Relaxed structures from a DFT study of the aqueous cleavage of the Si-Si bond of Si(SiH3)2(OH)-SiH3 (a cluster model of silicon) by HF; 6 further explicit waters

They can include metastable forms and fragments. Learned potentials proposed many of the starting structures.

The reactants' complex (1 F, 23 H, 7 O and 4 Si atoms, singlet), relaxed in B3LYP-D4 in a continuum of water:
35
pbc="F F F"
O -0.141 -0.494 -0.236
Si 0.305 -1.39 -1.588
Si -1.423 -2.864 -2.204
Si 2.271 -2.597 -1.125
Si 0.695 0.181 -3.292
F -2.825 1.959 1.701
O -1.816 1.63 -0.417
O -0.643 -1.652 2.058
O 0.164 3.415 -0.71
O 1.679 1.539 0.531
O 1.207 1.875 3.235
O -1.257 0.634 3.428
H -0.318 -0.976 0.632
H -2.673 -2.116 -2.505
H -1.707 -3.829 -1.107
H -1.022 -3.629 -3.415
H 2.058 -3.52 0.022
H 3.387 -1.675 -0.781
H 2.665 -3.4 -2.313
H 1.132 -0.529 -4.522
H 1.758 1.138 -2.887
H -0.542 0.948 -3.597
H -2.367 1.819 0.738
H -1.263 0.808 -0.357
H -1.15 2.357 -0.582
H 0.159 -2.039 2.443
H -0.865 -0.88 2.637
H 0.472 3.51 -1.625
H 0.815 2.8 -0.277
H 1.093 0.789 0.296
H 1.55 1.659 1.503
H 1.832 1.382 3.787
H 0.337 1.431 3.376
H -1.886 1.134 2.853
H -1.681 0.58 4.298

The products' complex (1 F, 23 H, 7 O and 4 Si atoms, singlet), relaxed in B3LYP-D4 in a continuum of water:
35
pbc="F F F"
O 0.182 -0.968 0.591
Si 1.4 -0.596 1.633
Si 3.421 -0.59 0.421
Si 0.817 1.279 2.948
Si 1.877 3.084 -0.523
F 1.537 -1.844 2.693
O -2.368 -0.242 -2.523
O -2.427 1.872 -0.77
O -3.174 -2.143 -0.598
O -2.209 -0.161 1.077
O -0.795 -3.464 -0.279
O 0.367 -0.677 -2.187
H 0.347 -0.759 -1.208
H 4.522 -0.068 1.271
H 3.295 0.26 -0.789
H 3.743 -1.981 0.004
H 0.192 2.326 2.101
H 2.023 1.842 3.607
H -0.155 0.858 3.992
H 2.753 3.217 -1.713
H 2.694 2.674 0.646
H 1.221 4.382 -0.234
H -0.376 -3.706 -1.119
H -1.396 -0.41 -2.49
H -2.745 -0.931 -1.934
H -2.414 1.18 -1.481
H -1.571 2.32 -0.844
H -2.387 -2.74 -0.526
H -3.955 -2.714 -0.559
H -2.713 -0.854 0.592
H -0.766 -0.638 0.799
H -0.316 -2.661 0.018
H -2.304 0.645 0.512
H 0.838 0.155 -2.35
H 0.843 2.051 -0.779

An intermediate (1 F, 23 H, 7 O and 4 Si atoms, singlet), relaxed in B3LYP-D4 in a continuum of water:
35
pbc="F F F"
O -1.662 -0.61 0.388
Si -0.427 -1.788 0.136
Si -0.272 -2.9 -1.936
Si 1.434 -1.833 1.579
Si -1.585 -3.596 1.292
F 0.413 -0.317 -0.79
O 1.477 3.988 -1.036
O -1.131 3.175 -1.167
O 2.186 1.516 -0.05
O -0.753 1.028 -2.8
O 0.849 2.139 2.226
O -1.393 1.883 0.979
H -2.45 -0.933 0.847
H -1.254 -2.295 -2.884
H -0.597 -4.351 -1.843
H 1.071 -2.789 -2.573
H 1.611 -3.188 2.174
H 2.732 -1.451 0.954
H 1.2 -0.892 2.714
H -2.936 -3.949 0.742
H -0.781 -4.853 1.194
H -1.819 -3.393 2.76
H 1.585 0.802 -0.374
H 1.469 1.896 1.493
H 1.825 3.132 -0.691
H -1.065 2.45 -1.841
H -0.218 3.561 -1.133
H -1.48 0.898 0.725
H 3.083 1.151 -0.087
H -1.556 0.553 -3.063
H -0.349 0.476 -2.092
H -0.522 1.983 1.51
H 0.953 1.44 2.89
H 1.652 4.633 -0.334
H -1.29 2.437 0.091

An intermediate (1 F, 23 H, 7 O and 4 Si atoms, singlet), relaxed in B3LYP-D4 in a continuum of water:
35
pbc="F F F"
O 0.752 -0.292 0.766
Si 1.973 -1.101 1.517
Si 1.878 -3.416 1.069
Si 3.992 -0.013 0.997
Si -1.802 -2.002 0.071
F 1.756 -0.935 3.139
O -3.014 1.372 0.801
O -0.155 3.185 -0.87
O -0.479 2.013 1.631
O 1.07 0.911 -1.78
O -1.461 0.095 -2.866
O -2.376 2.169 -1.546
H -0.119 -0.874 0.547
H 1.652 -3.641 -0.382
H 0.799 -4.076 1.847
H 3.177 -4.037 1.447
H 3.88 1.441 1.286
H 5.111 -0.581 1.793
H 4.288 -0.199 -0.448
H -3.144 -1.447 0.543
H -2.156 -2.098 -1.414
H -2.031 -3.457 0.43
H 0.035 1.196 1.423
H -2.1 1.363 -2.091
H -3.079 0.399 0.815
H -0.192 2.969 0.091
H 0.416 2.463 -1.242
H -1.482 2.661 -1.311
H -0.224 2.27 2.53
H 1.023 0.455 -0.913
H 0.287 0.578 -2.264
H -1.703 -0.742 -2.419
H -1.713 -0.019 -3.796
H -2.149 1.578 1.235
H -2.712 1.813 -0.636
